Relaxed point defects in LiSiGaTeS3 (P1)

Each is one defect in a periodic cell, named by the atoms that it adds and removes. Nearby atoms may have rearranged, and its site needn't be the most stable one. Unless it was free, the lattice is the bulk crystal's, which may come from another functional.

S in place of one Si atom (Ga7Li7S22Si6Te7, charge +1, atomic moments summing to 0.6 μB), loosely relaxed in r2SCAN:
49
Lattice="3.1674 8.3815 -5.042 9.0611 -2.7655 -5.2395 -5.6272 -0.0424 -9.7513" pbc="T T T"
S 5.242 1.383 -16.284
S 1.744 4.418 -16.27
Li 3.489 2.876 -15.368
S 6.83 5.523 -15.118
Si 0.591 5.642 -14.939
S 1.892 1.617 -14.011
S 1.817 6.841 -13.673
Te -0.834 4.108 -13.562
Te 4.925 -1.306 -13.545
Te 4.981 3.993 -13.313
Ga 2.974 0.198 -12.621
Ga 9.39 5.702 -12.614
Ga 3.164 5.529 -12.352
Ga -2.53 5.591 -12.294
S 1.291 -1.2 -11.779
S 8.142 4.278 -11.329
S 4.246 1.475 -11.19
S -1.094 7.032 -11.165
S 4.53 7.053 -11.216
S 1.869 4.093 -11.073
S -1.406 1.637 -10.915
Li 5.864 4.987 -10.741
Li 6.119 -0.105 -10.603
Si 9.363 2.94 -10.202
Li 0.096 -0.05 -9.95
Si 3.182 2.863 -9.951
Li 0.209 5.421 -9.847
Si -2.658 2.927 -9.742
S 4.826 -1.542 -9.02
S 10.679 4.14 -9.004
Te 7.879 1.434 -8.88
S 4.563 4.106 -8.877
S -1.384 4.111 -8.491
Te 1.914 1.335 -8.44
Te 2.114 6.958 -8.445
Ga 6.119 2.909 -7.7
Ga 0.111 2.816 -7.316
S 4.91 1.29 -6.536
S 7.482 -1.128 -6.418
S 4.993 6.972 -6.373
S 1.409 4.366 -6.205
S -1.035 1.245 -6.097
Li 3.053 2.646 -5.439
Si 6.341 0.305 -5.348
Li 3.104 8.216 -5.266
Si 0.283 0.033 -4.936
S 1.674 1.295 -3.876
Te 5.109 -1.187 -3.603
Ga 3.034 0.191 -2.411

Te in place of one Li atom (Ga7Li6S21Si7Te8, charge +1), loosely relaxed in r2SCAN:
49
Lattice="3.1674 8.3815 -5.042 9.0611 -2.7655 -5.2395 -5.6272 -0.0424 -9.7513" pbc="T T T"
S 5.212 1.355 -16.302
S 7.65 4.474 -16.311
S 1.707 4.282 -16.146
Li 3.305 2.617 -15.162
Si 6.437 5.682 -15.01
Si 0.552 5.621 -14.907
S 1.863 6.86 -13.755
S 1.766 1.309 -13.743
Te 5.032 4.118 -13.67
Te 5.158 -1.276 -13.54
Te -0.854 4.177 -13.421
Ga 9.169 5.698 -12.637
Ga 3.312 5.617 -12.473
Ga 3.164 0.066 -12.443
Ga -2.623 5.673 -12.26
S 4.378 1.742 -11.393
S 8.045 4.047 -11.44
S 2.018 -1.463 -11.203
S 2.039 4.18 -11.21
S 4.61 7.09 -11.246
S -1.421 1.531 -11.07
Te 6.49 0.083 -10.922
Li 6.222 5.399 -10.403
Li 0.231 5.577 -10.295
Si 9.348 2.895 -10.248
Li 0.189 -0.146 -10.136
Si 3.306 2.977 -10.014
Si -2.526 2.926 -9.897
S 10.536 4.136 -8.993
S 4.681 4.144 -8.872
S -1.155 4.174 -8.847
Te 7.948 1.357 -8.73
S 4.33 -1.513 -8.572
Te 2.032 1.404 -8.602
Te 1.917 7.027 -8.605
Ga 6.022 2.846 -7.561
Ga 0.294 2.957 -7.55
S -0.779 1.191 -6.399
S 4.852 1.29 -6.366
S 7.306 -1.237 -6.345
S 4.897 6.927 -6.303
S 1.489 4.343 -6.177
Li 3.041 2.612 -5.24
Li 3.01 8.192 -5.22
Si 6.122 0.078 -5.146
Si 0.311 -0.003 -4.949
S 1.516 1.301 -3.78
Te 4.729 -1.416 -3.699
Ga 2.956 0.044 -2.502

Te in place of one Li atom (Ga7Li6S21Si7Te8, charge +3), loosely relaxed in r2SCAN:
49
Lattice="3.1674 8.3815 -5.042 9.0611 -2.7655 -5.2395 -5.6272 -0.0424 -9.7513" pbc="T T T"
S 7.673 4.359 -16.433
S 5.151 1.368 -16.196
S 1.705 4.308 -16.144
Si 6.494 5.67 -15.274
Li 3.357 2.765 -15.081
Si 0.543 5.633 -14.89
S 1.728 1.372 -13.787
S 1.865 6.895 -13.764
Te 5.074 -1.341 -13.571
Te 5.256 4.342 -13.576
Te -0.837 4.12 -13.436
Ga 3.12 0.091 -12.584
Ga 9.424 5.634 -12.577
Ga 3.337 5.74 -12.462
Ga -2.669 5.533 -12.307
S 8.059 4.137 -11.463
S 4.378 1.726 -11.422
S 2.021 -1.455 -11.311
S 2.098 4.195 -11.281
S 4.67 7.177 -11.241
S -1.422 1.607 -11.032
Te 6.185 -0.139 -10.754
Si 9.324 2.88 -10.303
Li 6.222 5.462 -10.286
Li 0.138 -0.159 -10.223
Li 0.175 5.436 -10.198
Si 3.3 3.003 -10.017
Si -2.577 2.915 -9.833
S 4.766 -1.451 -9.047
S 10.455 4.049 -8.944
S 4.656 4.154 -8.854
Te 7.868 1.377 -8.761
Te 1.982 1.375 -8.675
S -1.324 4.133 -8.581
Te 2.027 6.927 -8.589
Ga 0.275 2.89 -7.514
Ga 5.982 2.876 -7.506
S 4.808 1.243 -6.425
S 7.383 -1.186 -6.323
S -0.855 1.151 -6.311
S 4.899 6.961 -6.267
S 1.471 4.317 -6.193
Si 6.093 0.098 -5.162
Li 3.049 2.578 -5.231
Li 2.952 8.09 -5.178
Si 0.359 0.018 -4.892
S 1.498 1.354 -3.718
Te 4.743 -1.363 -3.647
Ga 2.953 0.098 -2.454

Te in place of one Li atom (Ga7Li6S21Si7Te8, charge -1), loosely relaxed in r2SCAN:
49
Lattice="3.1674 8.3815 -5.042 9.0611 -2.7655 -5.2395 -5.6272 -0.0424 -9.7513" pbc="T T T"
S 5.219 1.272 -16.364
S 1.726 4.345 -16.215
S 7.521 4.416 -16.187
Li 3.184 2.456 -15.422
Si 6.094 5.613 -15.08
Si 0.578 5.652 -14.972
S 1.825 6.882 -13.75
S 1.779 1.348 -13.71
Te 4.764 3.966 -13.745
Te 5.113 -1.349 -13.578
Te -0.863 4.194 -13.526
Ga 9.752 5.799 -12.739
Ga 3.184 5.562 -12.466
Ga 3.23 0.074 -12.435
Ga -2.63 5.641 -12.276
S 8.304 4.349 -11.621
S 1.867 -1.488 -11.392
S 4.548 7.073 -11.374
S 4.409 1.616 -11.225
S -1.364 1.553 -11.058
S 1.917 4.185 -11.148
Li 6.249 5.416 -10.672
Si 9.423 3.072 -10.321
Li 0.219 -0.136 -10.084
Si 3.27 2.948 -10.052
Si -2.581 2.862 -9.86
Li 0.174 5.627 -9.938
Te 5.728 -1.085 -9.585
S 10.723 4.238 -9.082
Te 7.956 1.574 -9.014
S 4.679 4.171 -8.983
S -1.342 4.138 -8.657
S 3.633 -1.581 -8.45
Te 1.924 1.488 -8.523
Te 2.315 6.876 -8.547
Ga 6.14 2.897 -7.759
Ga 0.134 2.934 -7.368
S 5.004 1.324 -6.488
S 4.995 6.984 -6.397
S 7.638 -1.099 -6.267
S -0.961 1.288 -6.166
S 1.483 4.418 -6.241
Li 3.097 2.635 -5.458
Si 6.248 0.123 -5.222
Li 3.223 8.277 -5.211
Si 0.342 0.036 -5.048
Te 4.738 -1.389 -3.9
S 1.647 1.32 -3.932
Ga 3.068 0.1 -2.605

Te in place of one Li atom (Ga7Li6S21Si7Te8, charge +2, atomic moments summing to 0.6 μB), loosely relaxed in r2SCAN:
49
Lattice="3.1674 8.3815 -5.042 9.0611 -2.7655 -5.2395 -5.6272 -0.0424 -9.7513" pbc="T T T"
S 7.667 4.405 -16.361
S 5.183 1.365 -16.254
S 1.706 4.295 -16.143
Li 3.334 2.699 -15.118
Si 6.49 5.675 -15.12
Si 0.549 5.631 -14.896
S 1.748 1.336 -13.765
S 1.87 6.882 -13.763
Te 5.122 -1.315 -13.559
Te 5.141 4.211 -13.616
Te -0.841 4.14 -13.434
Ga 9.264 5.665 -12.626
Ga 3.143 0.068 -12.519
Ga 3.325 5.679 -12.466
Ga -2.637 5.604 -12.287
S 4.366 1.742 -11.416
S 8.036 4.088 -11.444
S 2.039 -1.472 -11.254
S 2.064 4.193 -11.239
S 4.632 7.14 -11.237
S -1.427 1.569 -11.057
Te 6.356 0.029 -10.876
Si 9.338 2.891 -10.281
Li 6.212 5.43 -10.321
Li 0.161 -0.17 -10.214
Li 0.217 5.518 -10.232
Si 3.296 2.99 -10.011
Si -2.551 2.923 -9.868
S 10.504 4.093 -8.977
S 4.658 4.149 -8.852
S 4.549 -1.482 -8.798
Te 7.91 1.375 -8.741
S -1.229 4.158 -8.72
Te 2.01 1.363 -8.648
Te 1.979 6.978 -8.58
Ga 0.301 2.91 -7.549
Ga 5.995 2.862 -7.523
S 4.824 1.268 -6.388
S 7.328 -1.223 -6.337
S -0.823 1.187 -6.35
S 4.899 6.945 -6.285
S 1.477 4.328 -6.193
Si 6.106 0.084 -5.155
Li 3.045 2.599 -5.227
Li 2.968 8.139 -5.212
Si 0.328 0.014 -4.91
Te 4.742 -1.397 -3.667
S 1.503 1.335 -3.744
Ga 2.953 0.068 -2.485

Te in place of one Li atom (Ga7Li6S21Si7Te8, charge -2, atomic moments summing to 0.6 μB), loosely relaxed in r2SCAN:
49
Lattice="3.1674 8.3815 -5.042 9.0611 -2.7655 -5.2395 -5.6272 -0.0424 -9.7513" pbc="T T T"
S 5.235 1.264 -16.418
S 1.725 4.354 -16.215
S 7.547 4.437 -16.203
Li 3.178 2.434 -15.48
Si 6.133 5.637 -15.048
Si 0.593 5.662 -14.965
Te 4.746 3.965 -13.816
S 1.852 6.895 -13.762
S 1.814 1.34 -13.729
Te 5.138 -1.351 -13.63
Te -0.85 4.205 -13.526
Ga 9.597 5.736 -12.74
Ga 3.219 5.569 -12.48
Ga 3.295 0.085 -12.443
Ga -2.613 5.668 -12.273
S 8.231 4.255 -11.53
S 1.925 -1.454 -11.379
S 4.489 7.142 -11.356
S 4.494 1.674 -11.326
S 1.958 4.185 -11.162
S -1.348 1.55 -11.073
Li 6.235 5.488 -10.709
Si 9.41 3.015 -10.267
Li 0.271 -0.11 -10.08
Si 3.341 2.946 -10.099
Li 0.207 5.646 -9.984
Si -2.556 2.892 -9.893
Te 5.746 -1.138 -9.636
S 10.704 4.236 -9.06
S 4.733 4.183 -9.021
Te 7.99 1.524 -8.889
S -1.324 4.183 -8.74
Te 2.024 1.505 -8.571
Te 2.275 6.827 -8.457
S 3.556 -1.629 -8.349
Ga 6.143 2.893 -7.755
Ga 0.141 2.903 -7.412
S 4.992 1.347 -6.455
S 4.999 6.989 -6.379
S 7.559 -1.145 -6.279
S 1.484 4.408 -6.203
S -1.028 1.337 -6.087
Li 3.043 2.621 -5.428
Si 6.245 0.126 -5.216
Li 3.177 8.269 -5.232
Si 0.227 0.021 -4.983
Te 4.731 -1.377 -3.886
S 1.59 1.297 -3.894
Ga 3.051 0.108 -2.598

Te in place of one Ga atom (Ga6Li7S21Si7Te8, charge +3), loosely relaxed in r2SCAN:
49
Lattice="3.1674 8.3815 -5.042 9.0611 -2.7655 -5.2395 -5.6272 -0.0424 -9.7513" pbc="T T T"
S 5.268 1.288 -16.359
S 1.693 4.413 -16.228
Li 3.282 2.551 -15.869
S 4.799 5.891 -15.659
Si 6.741 5.409 -14.993
Si 0.542 5.657 -14.912
S 1.845 1.627 -14.066
Te 4.774 4.185 -13.814
S 1.788 6.912 -13.681
Te 5.01 -1.333 -13.604
Te -0.819 4.095 -13.519
Ga 9.315 5.714 -12.605
Te 3.048 0.283 -12.442
Ga -2.581 5.566 -12.376
Ga 3.161 5.752 -12.28
S 4.573 1.927 -11.458
S 8.038 4.227 -11.408
S 1.946 4.172 -11.18
S 4.617 7.14 -11.231
S -1.233 6.992 -11.077
S -1.392 1.534 -10.93
Li 6.253 -0.27 -10.39
Si 9.308 2.925 -10.272
Li 6.306 5.578 -10.173
Li 0.143 -0.253 -10.094
Si 3.282 3.03 -10.01
Li 0.258 5.441 -9.9
Si -2.526 2.944 -9.848
S 10.619 4.125 -9.058
S 4.58 -1.505 -8.855
S 4.634 4.213 -8.892
Te 7.878 1.448 -8.818
Te 2.013 1.364 -8.66
S -1.338 4.127 -8.552
Te 2.07 7.043 -8.501
Ga 6.068 2.915 -7.665
Ga 0.196 2.83 -7.416
S 4.837 1.375 -6.451
S 7.371 -1.098 -6.406
S 1.426 4.381 -6.252
S 4.952 6.998 -6.332
S -0.979 1.265 -6.22
Li 2.968 8.168 -5.399
Si 6.127 0.195 -5.267
Li 3.02 2.707 -5.332
Si 0.301 0.105 -4.962
S 1.604 1.363 -3.831
Te 4.996 -1.238 -3.56
Ga 3.009 0.133 -2.509

Te in place of one Ga atom (Ga6Li7S21Si7Te8, charge +1), loosely relaxed in r2SCAN:
49
Lattice="3.1674 8.3815 -5.042 9.0611 -2.7655 -5.2395 -5.6272 -0.0424 -9.7513" pbc="T T T"
S 5.218 1.307 -16.347
S 7.741 4.267 -16.313
S 1.735 4.467 -16.189
Li 3.42 2.776 -15.48
Si 6.523 5.482 -15.057
Si 0.554 5.679 -14.889
S 1.756 1.538 -14.146
S 1.836 6.889 -13.671
Te 4.954 -1.279 -13.558
Te 5.079 4.071 -13.587
Te -0.808 4.117 -13.473
Ga 9.221 5.631 -12.675
Ga 3.337 5.638 -12.462
Ga -2.59 5.588 -12.331
Te 3.015 0.322 -12.225
S 8.035 4.134 -11.398
S 4.585 7.16 -11.264
S 1.929 -1.885 -11.201
S 2.165 4.06 -11.249
S 4.844 1.738 -11.052
S -1.484 1.495 -10.928
Li 6.202 5.495 -10.299
Li 0.165 -0.316 -10.168
Li 6.232 -0.231 -10.198
Si 9.323 2.89 -10.243
Li 0.275 5.349 -10.172
Si 3.462 2.983 -9.951
Si -2.593 2.939 -9.835
S 10.629 4.116 -9.068
S 4.564 -1.537 -8.892
S 4.64 4.284 -8.76
Te 1.975 1.396 -8.674
Te 7.928 1.466 -8.725
S -1.3 4.13 -8.645
Te 1.996 6.969 -8.588
Ga 6.119 2.967 -7.614
Ga 0.169 2.834 -7.438
S 7.269 -1.188 -6.457
S 4.808 1.395 -6.538
S 4.899 7.006 -6.266
S -1.043 1.307 -6.215
S 1.425 4.339 -6.23
Si 6.072 0.185 -5.341
Li 3.02 2.663 -5.295
Li 2.939 8.253 -5.327
Si 0.224 0.077 -5.009
S 1.49 1.343 -3.824
Te 4.81 -1.258 -3.715
Ga 2.92 0.11 -2.531

Te in place of one Ga atom (Ga6Li7S21Si7Te8, charge +2, atomic moments summing to 0.6 μB), loosely relaxed in r2SCAN:
49
Lattice="3.1674 8.3815 -5.042 9.0611 -2.7655 -5.2395 -5.6272 -0.0424 -9.7513" pbc="T T T"
S 5.224 1.279 -16.35
S 7.776 4.249 -16.312
S 1.714 4.42 -16.186
S 5.034 6.356 -16.043
Li 3.348 2.645 -15.639
Si 6.645 5.492 -15.028
Si 0.544 5.658 -14.888
S 1.784 1.565 -14.054
Te 4.968 4.118 -13.721
S 1.818 6.896 -13.682
Te 4.987 -1.334 -13.558
Te -0.834 4.115 -13.472
Ga 9.297 5.674 -12.646
Ga 3.29 5.704 -12.403
Te 3.01 0.248 -12.31
Ga -2.612 5.59 -12.332
S 8.031 4.193 -11.415
S 4.714 1.813 -11.278
S 2.093 4.122 -11.255
S 4.627 7.164 -11.263
S -1.466 1.493 -10.912
Li 6.223 -0.232 -10.366
Si 9.288 2.903 -10.253
Li 6.261 5.55 -10.23
Li 0.167 -0.276 -10.113
Li 0.266 5.374 -10.103
Si 3.391 3.015 -10.002
Si -2.576 2.934 -9.83
S 10.573 4.118 -9.034
S 4.631 -1.502 -8.88
Te 7.864 1.442 -8.791
S 4.647 4.252 -8.828
Te 2.004 1.404 -8.677
S -1.314 4.138 -8.62
Te 2.031 6.986 -8.571
Ga 6.086 2.935 -7.623
Ga 0.191 2.85 -7.436
S 4.826 1.383 -6.461
S 7.334 -1.153 -6.399
S 4.905 6.975 -6.291
S -0.997 1.29 -6.24
S 1.42 4.373 -6.233
Si 6.097 0.171 -5.277
Li 3.004 2.689 -5.283
Li 2.95 8.189 -5.309
Si 0.26 0.084 -5
S 1.525 1.346 -3.821
Te 4.869 -1.262 -3.628
Ga 2.934 0.107 -2.511

Te in place of one Si atom (Ga7Li7S21Si6Te8, charge +2), loosely relaxed in r2SCAN:
49
Lattice="3.1674 8.3815 -5.042 9.0611 -2.7655 -5.2395 -5.6272 -0.0424 -9.7513" pbc="T T T"
S 5.196 1.283 -16.285
S 1.762 4.431 -16.306
Li 3.448 2.808 -15.474
Si 0.615 5.635 -14.954
Te 6.411 5.693 -15.023
S 1.875 1.655 -14.031
S 1.921 6.8 -13.724
Te 4.943 -1.317 -13.486
Te -0.782 4.093 -13.543
Te 5.111 3.865 -13.265
Ga 2.976 0.221 -12.693
Ga 9.468 5.707 -12.55
Ga -2.598 5.466 -12.331
Ga 3.224 5.531 -12.339
S 1.24 -1.164 -11.871
S 4.278 1.589 -11.309
S 8.172 4.268 -11.333
S 4.588 7.049 -11.242
S 1.901 4.117 -11.117
S -1.296 6.947 -11.075
S -1.409 1.623 -10.934
Li 6.104 -0.158 -10.551
Li 5.991 5.099 -10.583
Si 9.361 2.895 -10.218
Li 0.096 -0.006 -9.995
Si 3.207 2.901 -9.973
Li 0.217 5.408 -9.85
Si -2.65 2.887 -9.736
S 10.655 4.084 -8.986
Te 7.866 1.41 -8.893
S 4.571 4.133 -8.878
S 4.803 -1.4 -8.711
Te 1.943 1.345 -8.492
S -1.366 4.081 -8.508
Te 2.115 6.961 -8.478
Ga 6.132 2.921 -7.724
Ga 0.132 2.801 -7.32
S 4.919 1.319 -6.563
S 7.542 -1.117 -6.358
S 4.988 6.972 -6.348
S 1.435 4.351 -6.225
S -1.025 1.218 -6.133
Si 6.34 0.331 -5.379
Li 3.08 2.655 -5.42
Li 3.127 8.187 -5.178
Si 0.298 0.025 -4.964
S 1.659 1.3 -3.895
Te 5.025 -1.126 -3.689
Ga 2.995 0.197 -2.416

Te in place of one Si atom (Ga7Li7S21Si6Te8, charge +1, atomic moments summing to 0.6 μB), loosely relaxed in r2SCAN:
49
Lattice="3.1674 8.3815 -5.042 9.0611 -2.7655 -5.2395 -5.6272 -0.0424 -9.7513" pbc="T T T"
S 5.187 1.278 -16.285
S 1.772 4.422 -16.258
Li 3.4 2.738 -15.375
Te 6.483 5.764 -15.127
Si 0.585 5.64 -14.957
S 1.833 1.563 -13.915
S 1.859 6.841 -13.723
Te -0.805 4.07 -13.566
Te 4.982 -1.327 -13.518
Te 5.094 3.989 -13.375
Ga 3.034 0.168 -12.593
Ga 9.449 5.734 -12.51
Ga 3.221 5.59 -12.379
Ga -2.605 5.45 -12.341
S 1.47 -1.264 -11.722
S 8.149 4.218 -11.374
S 4.362 1.579 -11.281
S 4.546 7.109 -11.254
S -1.244 6.888 -11.156
S 1.963 4.119 -11.142
S -1.427 1.585 -10.993
Li 6.087 5.289 -10.5
Li 6.124 -0.101 -10.429
Si 9.358 2.889 -10.234
Li 0.133 -0.06 -10.061
Si 3.27 2.901 -9.99
Li 0.228 5.39 -9.914
Si -2.635 2.86 -9.778
S 10.663 4.07 -9.017
S 4.621 4.145 -8.89
Te 7.898 1.424 -8.842
S 4.824 -1.335 -8.638
S -1.358 4.085 -8.57
Te 1.947 1.375 -8.512
Te 2.061 6.993 -8.506
Ga 6.146 2.924 -7.685
Ga 0.117 2.815 -7.357
S 4.939 1.337 -6.522
S 4.951 6.96 -6.359
S 7.522 -1.128 -6.285
S -1.064 1.264 -6.152
S 1.429 4.342 -6.242
Li 3.034 2.599 -5.447
Si 6.259 0.258 -5.269
Li 3.128 8.201 -5.17
Si 0.25 0.071 -4.973
S 1.576 1.337 -3.867
Te 4.814 -1.229 -3.801
Ga 2.977 0.148 -2.496

Li in place of one S atom (Ga7Li8S20Si7Te7, charge +1), loosely relaxed in r2SCAN:
49
Lattice="3.1674 8.3815 -5.042 9.0611 -2.7655 -5.2395 -5.6272 -0.0424 -9.7513" pbc="T T T"
Li 3.71 5.131 -16.847
S 7.691 4.54 -16.457
S 5.162 1.464 -16.197
S 1.661 4.18 -15.9
Li 3.294 2.44 -14.755
Si 0.501 5.669 -14.825
Te 5.053 4.716 -14.165
Te 5.171 -1.397 -13.673
S 1.733 6.958 -13.649
S 1.821 1.003 -13.406
Te -0.881 4.192 -13.353
Ga 9.286 5.727 -12.732
Ga 3.362 5.79 -12.521
Ga -2.661 5.699 -12.233
Ga 3.377 -0.253 -12.143
S 8.017 4.207 -11.508
S 4.619 1.601 -11.424
S 2.249 4.154 -11.342
S -1.473 1.637 -11.137
Li 6.303 0.004 -10.483
Si 3.518 -2.193 -10.417
Li 0.265 5.472 -10.352
Si 9.251 2.965 -10.282
Li 6.164 5.431 -10.334
Si 3.484 2.885 -10.147
Si -2.6 2.955 -9.852
Li -0.142 0.231 -9.8
S 10.577 4.201 -9.059
S 4.815 -1.264 -8.987
S 4.717 4.085 -8.857
Te 7.959 1.43 -8.772
S -1.2 4.163 -8.764
Te 2.07 1.419 -8.66
Te 1.992 7.011 -8.678
Ga 6.099 2.78 -7.564
Ga 0.263 2.925 -7.488
S 7.366 -1.212 -6.362
S 4.893 6.872 -6.365
S -0.942 1.371 -6.278
S 1.484 -1.171 -6.229
S 4.945 1.303 -6.21
S 1.45 4.439 -6.2
Li 3.1 8.279 -5.279
Li 3.034 2.685 -5.231
Si 6.208 0.013 -5.058
Si 0.268 0.126 -5.033
S 1.521 1.343 -3.796
Te 4.686 -1.437 -3.659
Ga 2.917 0.088 -2.486

Li in place of one S atom (Ga7Li8S20Si7Te7, charge +3), loosely relaxed in r2SCAN:
49
Lattice="3.1674 8.3815 -5.042 9.0611 -2.7655 -5.2395 -5.6272 -0.0424 -9.7513" pbc="T T T"
S 5.069 1.229 -16.177
S 1.67 4.381 -16.089
Li 3.254 2.714 -15.211
Si 0.464 5.665 -14.913
Si 6.162 6.269 -14.663
S 1.764 1.345 -13.772
S 1.815 6.881 -13.711
Te 4.901 -1.449 -13.604
Te 5.204 4.306 -13.583
Te -0.771 4.124 -13.29
Ga -3.02 5.066 -12.654
Ga 9.278 5.659 -12.602
Ga 3.226 0.196 -12.472
Ga 3.273 5.656 -12.401
S 7.997 4.166 -11.448
S 1.985 -1.394 -11.265
S 4.562 1.645 -11.332
S 2.126 4.038 -11.297
S 4.548 7.178 -11.263
S -1.488 1.513 -11.058
Li 6.24 0.128 -10.465
Li 0.158 4.911 -10.293
Li 6.151 5.46 -10.306
Si 9.236 2.929 -10.244
Li 0.122 -0.067 -10.141
Si 3.412 2.901 -10.029
Si -2.644 2.76 -9.801
S 4.851 -1.439 -9.106
S 10.566 4.091 -8.988
Te 1.75 6.958 -8.867
S 4.635 4.166 -8.842
Te 7.883 1.462 -8.74
Te 1.969 1.431 -8.597
S -1.405 4.081 -8.648
Ga 6.062 2.895 -7.569
Ga 0.212 2.94 -7.45
Li -2.479 -0.269 -6.825
S 7.344 -1.208 -6.397
S 4.862 1.32 -6.385
S 4.809 6.911 -6.335
S 1.434 4.415 -6.178
S -0.979 1.449 -6.138
Li 2.982 2.532 -5.309
Li 2.97 8.195 -5.268
Si 6.126 0.096 -5.182
Si 0.219 0.091 -4.98
Te 4.763 -1.413 -3.703
S 1.456 1.286 -3.738
Ga 2.925 -0.002 -2.539

Li in place of one S atom (Ga7Li8S20Si7Te7, charge -1), loosely relaxed in r2SCAN:
49
Lattice="3.1674 8.3815 -5.042 9.0611 -2.7655 -5.2395 -5.6272 -0.0424 -9.7513" pbc="T T T"
S 5.181 1.268 -16.593
S 7.731 4.296 -16.358
S 1.719 4.301 -16.18
Li 3.343 2.489 -15.495
Si 6.579 5.66 -15.198
Si 0.596 5.63 -14.924
Te 5.049 4.156 -13.861
S 1.863 1.305 -13.843
S 1.936 6.863 -13.798
Te 5.319 -1.112 -13.701
Te -0.831 4.174 -13.487
Ga 9.327 5.608 -12.722
Ga 3.361 0.091 -12.57
Ga 3.338 5.615 -12.489
Li 6.667 2.315 -12.419
Ga -2.678 5.649 -12.389
S 8.07 4.147 -11.403
S 2.162 -1.42 -11.288
S 2.108 4.098 -11.303
S 4.642 7.027 -11.264
S 4.515 1.56 -11.176
S -1.372 1.514 -11.132
Li 6.2 -0.404 -10.558
Li 6.212 5.437 -10.259
Li 0.008 5.063 -10.153
Li 0.265 -0.028 -10.134
Si 9.393 2.957 -10.146
Si -2.284 3.236 -10.052
Si 3.303 2.908 -9.99
S 10.57 4.307 -8.986
S 4.674 -1.526 -8.917
Te 7.848 1.429 -8.854
S 4.649 4.143 -8.861
Te 1.985 6.8 -8.579
Te 1.742 1.692 -8.502
Ga 6.064 2.845 -7.616
Ga -0.29 3.32 -7.29
S 7.364 -1.24 -6.435
S 4.878 1.285 -6.403
S 4.948 6.925 -6.322
S -0.963 1.128 -6.194
S 1.525 4.411 -5.982
Li 2.937 2.535 -5.312
Si 6.179 0.073 -5.219
Li 3.182 8.352 -5.186
Si 0.236 -0.07 -5.001
S 1.497 1.191 -3.811
Te 4.812 -1.401 -3.722
Ga 3.008 0.062 -2.52

Li in place of one S atom (Ga7Li8S20Si7Te7, charge +2, atomic moments summing to 0.5 μB), loosely relaxed in r2SCAN:
49
Lattice="3.1674 8.3815 -5.042 9.0611 -2.7655 -5.2395 -5.6272 -0.0424 -9.7513" pbc="T T T"
S 5.102 1.293 -16.203
S 1.692 4.401 -16.073
Li 3.309 2.775 -15.145
Si 0.501 5.693 -14.88
S 1.759 1.351 -13.811
Te 4.847 -1.401 -13.705
Te 5.166 4.398 -13.608
S 1.79 6.91 -13.634
Te -0.769 4.142 -13.304
Ga -2.986 5.133 -12.671
Ga 9.278 5.623 -12.725
Ga 3.152 0.161 -12.448
Ga 3.278 5.622 -12.375
S 7.994 4.163 -11.498
S 1.985 -1.441 -11.31
S 4.529 1.578 -11.288
S 2.08 4.038 -11.236
S 4.536 7.191 -11.246
S -1.456 1.531 -11.056
Li 6.113 5.426 -10.383
Li 6.14 0.012 -10.279
Si 9.224 2.943 -10.275
Li 0.131 -0.166 -10.226
Si 3.382 2.861 -10.021
Li 0.329 5.063 -9.979
Si -2.638 2.789 -9.827
S 5.048 -2.095 -9.643
Si 2.928 -1.789 -9.423
S 10.578 4.12 -9.06
S 4.624 4.141 -8.853
Te 7.891 1.484 -8.74
Te 1.928 1.385 -8.589
S -1.417 4.072 -8.614
Te 2.041 6.903 -8.594
Ga 6.08 2.924 -7.563
Ga 0.165 2.878 -7.424
Li -2.66 -0.164 -6.79
S 7.257 -1.186 -6.472
S 4.844 1.358 -6.406
S 4.864 6.932 -6.323
S 1.399 4.377 -6.181
S -1.009 1.421 -6.067
Li 2.935 8.223 -5.402
Li 2.999 2.575 -5.298
Si 6.1 0.117 -5.209
Si 0.242 0.087 -4.933
Te 4.733 -1.406 -3.748
S 1.497 1.332 -3.745
Ga 2.949 0.036 -2.541

Li in place of one Te atom (Ga7Li8S21Si7Te6, charge +1), loosely relaxed in r2SCAN:
49
Lattice="3.1674 8.3815 -5.042 9.0611 -2.7655 -5.2395 -5.6272 -0.0424 -9.7513" pbc="T T T"
S 5.106 1.455 -16.314
Li 3.322 2.835 -15.389
Si 6.738 5.839 -15.365
Si 0.516 5.52 -14.928
Si 5.885 0.386 -14.639
Te 5.204 4.423 -13.941
S 1.974 6.779 -13.941
S 1.991 1.439 -13.849
Te -0.857 4.04 -13.385
Ga 3.894 0.359 -12.999
Ga 9.172 5.736 -12.599
Ga 3.451 5.693 -12.512
Ga -2.62 5.62 -12.339
S 2.67 -1.305 -11.792
S 4.737 1.799 -11.364
S 2.17 4.199 -11.346
S 7.945 4.251 -11.318
S -1.188 7.129 -11.254
S 4.576 7.225 -11.194
Li 0.551 -0.378 -10.718
Li 6.176 0.047 -10.35
Si 3.381 2.912 -10.155
Si 9.209 2.905 -10.224
Li 0.143 5.286 -10.155
S -2.418 1.259 -10.039
Li 6.18 5.572 -10.019
S 4.733 -1.36 -8.977
S 10.55 4.115 -9.048
Te 1.817 1.403 -8.845
S 4.53 4.122 -8.814
Te 7.856 1.409 -8.739
S -1.496 4.207 -8.522
Te 1.888 6.971 -8.53
Li -2.659 0.011 -7.83
Ga 5.992 2.828 -7.63
Ga 0.067 2.862 -7.523
S 7.275 4.372 -6.509
S 7.271 -1.189 -6.271
S 4.829 1.333 -6.327
S 4.774 6.749 -6.308
S -1.127 1.312 -6.227
S 1.302 4.339 -6.226
Li 2.771 7.949 -5.542
Li 2.922 2.64 -5.258
Si 6.193 0.246 -5.1
Si 0.131 0.069 -4.953
S 1.334 1.369 -3.725
Te 4.774 -1.044 -3.397
Ga 2.684 0.16 -2.286
